Relaxed point defects in ZnInGeAs3 (Cm)

Each is one defect in a periodic cell, named by the atoms that it adds and removes. Nearby atoms may have rearranged, and its site needn't be the most stable one. Unless it was free, the lattice is the bulk crystal's, which may come from another functional.

Mn in place of one In atom (As24Ge8In7MnZn8, charge +1, atomic moments summing to 3.3 μB), relaxed in HSE06:
48
Lattice="2.4732 8.1638 -5.2507 2.4732 -8.1638 -5.2507 -11.0573 0 -5.2352" pbc="T T T"
As -3.091 -1.968 -12.651
As -3.046 1.91 -12.645
Ge -5.496 -2.052 -12.399
Ge -5.464 1.981 -12.42
As -6.163 4.038 -11.156
As -6.172 -4.105 -11.132
As -6.196 -0.022 -11.131
Zn -8.576 -4.094 -10.485
Zn -1.804 -2 -10.528
Zn -1.804 2.055 -10.507
Zn -8.57 4.062 -10.478
As -9.061 -6.143 -9.285
As -2.305 -4.075 -9.303
As -9.071 -2.055 -9.279
As -2.308 0.015 -9.281
As -9.067 2.032 -9.259
As -2.314 4.108 -9.287
As -9.06 6.11 -9.284
In 1.89 -2.042 -8.853
In -4.871 -4.138 -8.827
In -4.881 -0.018 -8.837
In 1.899 2.045 -8.837
In -4.888 4.1 -8.837
As 1.206 -4.068 -7.372
As -5.567 -2.076 -7.371
As 1.214 -0.004 -7.381
As -5.561 2.034 -7.367
As 1.215 4.076 -7.364
Ge -1.202 -4.042 -7.158
Ge -1.192 0.016 -7.161
Ge -1.193 4.094 -7.161
Ge -7.975 -2.06 -7.145
Ge -7.964 2 -7.123
As -1.88 -6.088 -5.889
As -1.902 -2.003 -5.877
As -1.882 2.049 -5.888
As -1.883 6.142 -5.904
As -8.624 -0.044 -5.829
Zn -4.279 2.041 -5.264
Zn -4.32 -2.001 -5.25
Zn -11.037 -0.013 -5.248
Zn 2.461 -0.006 -5.245
As -4.868 0.041 -3.972
In -0.583 -2.046 -3.585
Mn -7.347 -0.031 -3.62
In -0.589 2.05 -3.584
As -1.252 0.001 -2.122
Ge -3.655 0.036 -1.906
